Relaxed surfaces of TiMg11Zn4S16 (I-42m)

Miller indices refer to the conventional cell with roughly a = 11.2 Å, c = 11.2 Å. A slab's termination, or an adsorbate's site, needn't be the most stable one. Unless it was free, the lattice is the bulk crystal's, which may come from another functional.

A (110) slab (22 Mg, 32 S, 2 Ti and 8 Zn atoms, net moment 4 μB), relaxed in r2SCAN with the first 32 atoms held:
64
Lattice="9.6999 0 0 -3.2609 9.1353 0 0 0 28.6247" pbc="T T F"
S 2.431 3.449 11.323
S 5.653 8.021 11.292
Mg 3.232 1.139 11.361
S 5.675 1.173 11.414
Mg -0.014 3.427 11.361
S -0.803 5.74 11.414
Mg 6.453 5.708 11.361
Mg 3.207 7.996 11.361
Ti 0 0 13.346
Zn 6.446 2.294 13.346
S 8.806 2.298 13.346
S 5.662 4.52 13.346
Mg 3.219 4.568 13.346
Zn -0.006 6.842 13.346
S 2.353 6.852 13.346
S -0.796 9.066 13.346
Mg 3.232 1.139 15.332
S 5.675 1.173 15.278
Mg -0.014 3.427 15.332
S -0.803 5.74 15.278
Mg 6.453 5.708 15.332
Mg 3.207 7.996 15.332
S 2.431 3.449 15.37
S 5.653 8.021 15.401
Zn 0 -0.001 17.328
S 8.904 2.224 17.312
Mg 6.46 2.284 17.311
Zn 3.219 4.567 17.294
S 5.582 4.566 17.309
S 2.424 6.792 17.309
Mg -0.021 6.851 17.311
S -0.899 9.133 17.312
S 5.682 1.176 7.315
S 2.519 3.574 7.339
S -0.803 5.747 7.315
S 5.735 8.137 7.317
Mg 3.386 1.419 7.743
Mg 0.198 3.666 7.743
Mg 6.6 5.985 7.745
Mg 3.418 8.228 7.745
Mg 6.453 2.272 9.329
Zn 3.199 4.538 9.336
Mg -0.03 6.842 9.329
Zn 6.42 9.109 9.306
S 8.906 2.212 9.381
S 5.569 4.56 9.385
S 2.423 6.778 9.385
S -0.91 9.131 9.381
S 2.43 3.447 19.213
S 5.642 8.004 19.24
S 5.666 1.105 19.307
S -0.864 5.708 19.307
Mg 3.213 1.122 19.358
Mg -0.023 3.403 19.358
Mg 6.366 5.68 19.363
Mg 3.209 7.905 19.363
Zn 6.684 2.495 20.817
Zn 0.103 7.133 20.817
Mg 0.164 0.233 20.949
Ti 3.394 4.815 20.985
S 8.85 2.328 21.374
S 5.71 4.463 21.371
S 2.284 6.878 21.371
S -0.783 9.118 21.374

A (100) slab (22 Mg, 32 S, 2 Ti and 8 Zn atoms), relaxed in r2SCAN:
64
Lattice="11.1765 0 0 0 11.2124 0 0 0 25.9022" pbc="T T F"
Mg 2.459 10.624 7.698
Zn 0.61 8.846 7.973
Mg 7.089 9.955 8.528
Zn 0.012 2.912 8.554
S 6.916 1.161 8.676
S 9.614 4.313 8.696
S 1.442 6.832 8.67
S 9.586 9.603 8.674
S 1.616 1.503 8.785
S 4.427 4.548 8.834
S 4.461 9.813 8.757
S 6.944 7.107 8.933
Mg 8.237 2.684 9.937
Mg 2.938 8.236 9.938
Mg 11.133 11.032 9.963
Mg 3.012 3.092 10.144
Ti 5.705 5.704 10.146
Mg 11.15 5.666 10.116
Mg 5.442 0.245 10.292
Mg 8.572 8.21 10.368
S 9.863 1.406 11.383
S 1.447 9.7 11.442
S 6.918 4.198 11.541
S 7.02 9.809 11.485
S 1.374 4.198 11.574
S 4.357 6.982 11.615
S 4.152 1.645 11.712
S 9.936 6.946 11.809
Mg 2.735 0.031 12.827
Mg 8.42 0.066 12.845
Zn 11.175 2.745 12.769
Zn 0.191 8.406 12.942
Zn 5.779 8.435 12.906
Mg 2.831 5.562 13.003
Mg 8.323 5.597 13.021
Zn 5.587 2.883 13.079
S 4.347 9.894 14.039
S 9.74 3.983 14.136
S 9.945 9.859 14.233
S 1.33 1.43 14.307
S 6.963 1.43 14.274
S 1.432 7.032 14.362
S 7.036 7.141 14.406
S 4.274 4.223 14.465
Mg 2.984 8.63 15.48
Mg 11.031 5.383 15.555
Mg 8.6 2.536 15.704
Ti 0.117 11.136 15.702
Mg 5.562 11.174 15.732
Mg 2.649 2.944 15.911
Mg 5.545 5.808 15.885
Mg 8.526 8.605 15.909
S 1.355 9.733 16.915
S 10.016 1.08 17.014
S 7.205 4.125 17.063
S 10.05 7.028 17.091
S 4.026 1.315 17.151
S 1.327 4.467 17.172
S 3.998 7.237 17.174
S 7.03 10.009 17.178
Zn 5.601 2.716 17.294
Mg 1.5 6.885 17.32
Zn 6.198 7.995 17.875
Mg 8.047 6.216 18.15

A (110) slab (22 Mg, 32 S, 2 Ti and 8 Zn atoms, net moment 4 μB), relaxed in r2SCAN with the first 32 atoms held:
64
Lattice="9.6999 0 0 -3.2609 9.1353 0 0 0 28.6638" pbc="T T F"
Ti 0 0 11.331
Zn 6.446 2.294 11.331
S 8.806 2.298 11.331
S 5.662 4.52 11.331
Mg 3.219 4.568 11.331
Zn -0.006 6.842 11.331
S 2.353 6.852 11.331
S -0.796 9.066 11.331
Mg 3.232 1.139 13.317
S 5.675 1.173 13.263
Mg -0.014 3.427 13.317
S -0.803 5.74 13.263
Mg 6.453 5.708 13.317
Mg 3.207 7.996 13.317
S 2.431 3.449 13.355
S 5.653 8.021 13.385
Zn 0 -0.001 15.312
S 8.904 2.224 15.297
Mg 6.46 2.284 15.295
Zn 3.219 4.567 15.278
S 5.582 4.566 15.294
S 2.424 6.792 15.294
Mg -0.021 6.851 15.295
S -0.899 9.133 15.297
S 2.434 3.453 17.205
S 5.651 8.017 17.236
Mg 3.233 1.14 17.274
S 5.678 1.172 17.328
Mg -0.013 3.429 17.274
S -0.805 5.741 17.328
Mg 6.452 5.707 17.274
Mg 3.206 7.995 17.274
S 2.384 0.033 7.274
S -0.77 2.257 7.274
S 5.592 4.591 7.277
S 2.444 6.81 7.277
Mg 6.609 2.491 7.706
Mg 0.124 7.061 7.706
Zn 0.21 0.298 7.799
Zn 3.427 4.862 7.826
Mg 3.214 1.117 9.279
Mg -0.029 3.403 9.279
S 2.418 3.43 9.325
Mg 6.427 5.68 9.277
Mg 3.188 7.963 9.277
S 5.637 7.998 9.292
S 5.651 1.134 9.428
S -0.832 5.703 9.428
Zn 6.457 2.257 19.313
S 8.825 2.282 19.259
S 5.686 4.492 19.264
Ti 3.214 4.56 19.29
Zn -0.045 6.84 19.313
S 2.319 6.865 19.264
S -0.817 9.078 19.259
Mg 6.431 9.124 19.315
Mg 3.449 1.373 20.911
Mg 0.134 3.71 20.911
Mg 6.666 5.955 20.901
Mg 3.367 8.28 20.901
S 5.771 1.302 21.313
S 2.437 3.458 21.343
S -0.714 5.872 21.313
S 5.663 8.034 21.333

A (101) slab (22 Mg, 32 S, 2 Ti and 8 Zn atoms, net moment 4 μB), relaxed in r2SCAN with the first 32 atoms held:
64
Lattice="9.6999 0 0 -3.2195 9.15 0 0 0 28.6132" pbc="T T F"
S -0.819 2.333 11.326
S 2.424 6.915 11.317
Mg 9.672 0.02 11.365
S 2.417 0.05 11.419
Mg 6.439 2.31 11.368
Mg 3.206 4.6 11.371
S 5.651 4.621 11.409
Mg -0.021 6.885 11.368
Zn 3.213 1.174 13.339
S 5.573 1.169 13.347
S 2.417 3.399 13.348
Mg -0.028 3.461 13.347
S -0.899 5.744 13.344
Zn 6.439 5.73 13.338
Mg 3.207 8.028 13.347
S 5.653 7.956 13.334
Ti 9.658 0.029 15.326
S 2.423 0.064 15.266
Mg 6.426 2.319 15.33
Mg 3.199 4.604 15.326
S 5.643 4.633 15.273
Mg -0.029 6.89 15.321
S -0.827 2.366 15.385
S 2.414 6.92 15.378
S 5.634 1.118 17.307
Mg 3.191 1.181 17.304
Zn -0.042 3.479 17.312
S 2.321 3.466 17.303
S -0.83 5.704 17.304
Mg 6.425 5.748 17.304
Zn 3.185 8.034 17.313
S 5.545 8.032 17.317
S 5.751 4.617 7.235
S 2.447 0.037 7.318
S -0.717 2.454 7.324
S 2.494 6.973 7.387
Mg 0.156 0.309 7.744
Mg 6.672 2.494 7.732
Ti 3.483 4.849 7.782
Mg 0.156 7.075 7.752
Mg 3.193 1.149 9.334
Zn -0.065 3.417 9.331
Mg 6.38 5.73 9.328
Zn 3.211 7.987 9.348
S 5.65 1.092 9.386
S 2.304 3.449 9.409
S -0.85 5.656 9.404
S 5.575 8.043 9.371
S 8.842 2.319 19.207
S 2.372 6.886 19.212
S 2.378 0.047 19.309
Mg 6.403 2.298 19.349
Mg 3.174 4.582 19.348
S 5.621 4.616 19.313
Mg 9.631 0.011 19.356
Mg -0.066 6.877 19.351
Zn 3.395 1.478 20.803
Zn 6.633 6.052 20.805
Mg 0.105 3.681 20.923
Mg 3.343 8.251 20.92
S 5.562 1.208 21.348
S 2.425 3.433 21.35
S -0.9 5.786 21.35
S 5.662 8.007 21.354

A (211) slab (33 Mg, 48 S, 3 Ti and 12 Zn atoms, net moment 3.1 μB), relaxed in r2SCAN with the first 32 atoms held:
96
Lattice="9.6999 0 0 -0.0415 15.8313 0 0 0 27.4061" pbc="T T F"
S 2.458 5.969 11.943
S 2.434 13.872 11.925
Zn 0.007 2.02 11.996
S 2.367 2.023 11.994
Mg 0.014 5.969 12.005
Zn 0 9.934 12.016
S 2.362 9.925 12.003
Mg -0.013 13.885 11.997
Ti 3.261 0.034 13.145
Mg 3.247 3.995 13.147
Mg 3.24 7.95 13.145
Mg 3.233 11.904 13.143
S 5.692 4.033 13.169
S 5.684 7.897 13.174
S 5.678 11.958 13.173
S 5.684 15.805 13.18
S 8.936 2.017 14.23
S 8.912 9.93 14.241
Mg 6.493 2.015 14.293
Zn 6.48 5.964 14.274
S 8.843 5.971 14.289
Mg 6.467 9.93 14.285
Zn 6.474 13.881 14.293
S 8.834 13.889 14.289
Mg 0.029 0.042 15.434
Mg 0.021 3.996 15.432
Mg 0.013 7.95 15.431
Mg 0 11.912 15.432
S 2.475 0.098 15.481
S 2.465 3.945 15.463
S 2.456 8.006 15.46
S 2.442 11.87 15.456
S 9.037 2.033 7.289
S 8.959 13.809 7.256
S 8.941 6.074 7.547
Mg 6.564 6.554 7.576
Zn 6.543 9.062 7.597
S 8.904 9.794 7.598
Mg 6.81 13.674 7.926
Mg 0.183 15.79 8.382
Zn 7.335 2.043 8.53
Mg 0.231 4.028 8.484
S 2.605 4.043 8.463
Mg 0.167 11.893 8.5
S 2.545 11.962 8.458
S 2.563 15.793 8.474
Ti 0.089 7.967 8.587
S 2.362 7.874 8.672
Mg 3.116 2.001 9.584
Mg 3.178 10.001 9.644
Zn 3.035 13.866 9.58
Zn 3.157 5.879 9.664
S 5.561 5.962 9.717
S 5.634 9.98 9.693
S 5.529 13.869 9.824
S 5.667 2.005 9.887
S 8.981 0.09 10.798
S 8.946 3.93 10.838
Mg 6.408 7.98 10.824
Mg 6.515 4.094 10.902
S 8.913 8.006 10.862
Mg 6.502 11.868 10.888
S 8.935 11.855 10.874
Mg 6.522 15.793 10.927
S 5.723 6.133 16.523
Mg 3.286 13.903 16.548
Zn 3.296 2.034 16.624
S 5.691 2.173 16.636
Mg 3.264 5.969 16.611
Zn 3.206 9.908 16.588
S 5.583 10.085 16.609
S 5.731 14.027 16.589
S 9.063 0.059 17.811
Mg 6.583 0.205 17.794
S 8.991 4.073 17.781
Mg 6.526 4.217 17.807
S 8.88 7.884 17.769
Ti 6.414 8.131 17.832
S 8.919 12.011 17.804
Mg 6.433 12.045 17.869
Zn 0.391 6.045 18.364
Zn 0.33 13.942 18.363
Mg 0.458 2.127 18.533
Mg 0.197 9.925 18.492
S 2.679 1.585 18.825
S 2.458 9.524 18.782
S 2.478 5.614 18.892
S 2.481 13.593 18.933
Mg 3.556 11.411 19.525
Mg 4.704 2.341 19.778
Mg 4.567 6.346 19.841
Mg 4.613 14.41 19.864
S 5.775 8.352 19.995
S 6.05 0.41 20.13
S 5.85 4.354 20.098
S 5.631 12.278 20.129

A (110) slab (44 Mg, 64 S, 4 Ti and 16 Zn atoms, net moment 8 μB), relaxed in r2SCAN:
128
Lattice="9.6999 0 0 -3.178 18.2707 0 0 0 30.5568" pbc="T T F"
S -0.733 4.377 7.041
S 2.551 0.005 7.219
S 5.515 2.245 7.246
S 5.755 15.994 7.207
Ti 6.813 4.218 7.64
Mg -2.916 18.128 7.633
Zn 3.369 1.991 7.823
Zn 4.049 16.635 8.291
Mg -0.193 3.47 9.156
S -0.795 8.026 9.233
S 2.521 10.137 9.238
S 5.699 12.517 9.218
S -0.652 14.712 9.242
Mg 6.643 14.717 9.221
Mg -0.026 17.006 9.209
Mg 6.456 1.421 9.315
S 2.324 3.406 9.311
S 5.68 5.713 9.315
S 8.882 1.067 9.399
S 2.442 17.315 9.541
Mg 3.329 5.54 9.632
Mg 6.62 7.905 9.647
Mg 0.202 10.111 9.673
Mg 3.424 12.274 9.682
Mg -0.07 6.887 11.238
Zn 3.191 9.19 11.229
Mg 6.483 11.508 11.237
Zn -0.022 13.805 11.229
S 5.729 16.01 11.223
Zn 6.457 4.61 11.334
S 8.796 4.585 11.279
S 2.398 6.934 11.314
S 5.561 9.202 11.337
S -0.772 11.538 11.332
S 2.376 13.731 11.304
S -0.826 18.235 11.255
Zn 6.512 18.227 11.322
Mg 3.134 2.263 11.356
S 5.586 2.431 11.358
Mg 3.3 15.979 11.446
S 8.878 1.122 13.211
S 5.631 5.75 13.244
S 2.421 10.268 13.206
S -0.774 14.84 13.241
Mg 6.427 1.181 13.292
Mg -0.057 3.456 13.275
Mg 3.182 5.744 13.318
S -0.809 7.98 13.33
Mg 6.449 8.061 13.316
Mg -0.032 10.31 13.308
S 5.676 12.547 13.33
Mg 3.23 12.586 13.302
Mg 6.485 14.85 13.26
Mg 0.01 17.142 13.281
S 2.39 3.43 13.359
S 2.459 17.139 13.389
Ti 9.655 0.015 15.278
S 2.423 0.091 15.278
Zn 3.207 2.312 15.278
S 5.569 2.331 15.278
Mg 6.415 4.622 15.278
S 8.856 4.634 15.278
Zn -0.071 6.866 15.278
S 2.294 6.882 15.278
Ti 3.199 9.179 15.278
S 5.663 9.261 15.278
S -0.88 11.455 15.278
Zn 6.46 11.488 15.278
Mg -0.006 13.739 15.278
S 2.442 13.777 15.278
Zn 3.252 15.991 15.278
S 5.61 15.974 15.278
S 2.39 3.43 17.198
Mg 3.182 5.744 17.239
S -0.809 7.98 17.226
Mg 6.449 8.061 17.24
Mg -0.032 10.31 17.249
S 5.676 12.547 17.227
S 2.459 17.139 17.168
S 8.878 1.122 17.346
Mg 6.427 1.181 17.265
Mg -0.057 3.456 17.282
S 5.631 5.75 17.313
Mg 3.23 12.586 17.255
S -0.774 14.84 17.316
Mg 6.485 14.85 17.297
Mg 0.01 17.142 17.276
S 2.421 10.268 17.35
Mg 3.3 15.979 19.111
Mg 3.134 2.263 19.201
S 5.586 2.431 19.199
Zn 6.457 4.61 19.223
S 2.398 6.934 19.243
S 5.561 9.202 19.22
S -0.772 11.538 19.224
Zn 6.512 18.227 19.235
S 8.796 4.585 19.278
Mg -0.07 6.887 19.318
Zn 3.191 9.19 19.328
Mg 6.483 11.508 19.32
S 2.376 13.731 19.253
Zn -0.022 13.805 19.327
S 5.729 16.01 19.334
S -0.826 18.235 19.302
Mg 3.329 5.54 20.925
Mg 6.62 7.905 20.91
Mg 0.202 10.111 20.884
Mg 3.424 12.274 20.875
S 2.442 17.315 21.016
S 8.882 1.067 21.158
Mg 6.456 1.421 21.242
S 2.324 3.406 21.246
S 5.68 5.713 21.241
S -0.795 8.026 21.324
S 2.521 10.137 21.318
S 5.699 12.517 21.339
S -0.652 14.712 21.314
Mg 6.643 14.717 21.336
Mg -0.026 17.006 21.348
Mg -0.193 3.47 21.401
Zn 4.049 16.635 22.266
Zn 3.369 1.991 22.734
Ti 6.813 4.218 22.916
Mg -2.916 18.128 22.924
S 2.551 0.005 23.338
S 5.515 2.245 23.311
S 5.755 15.994 23.35
S -0.733 4.377 23.515
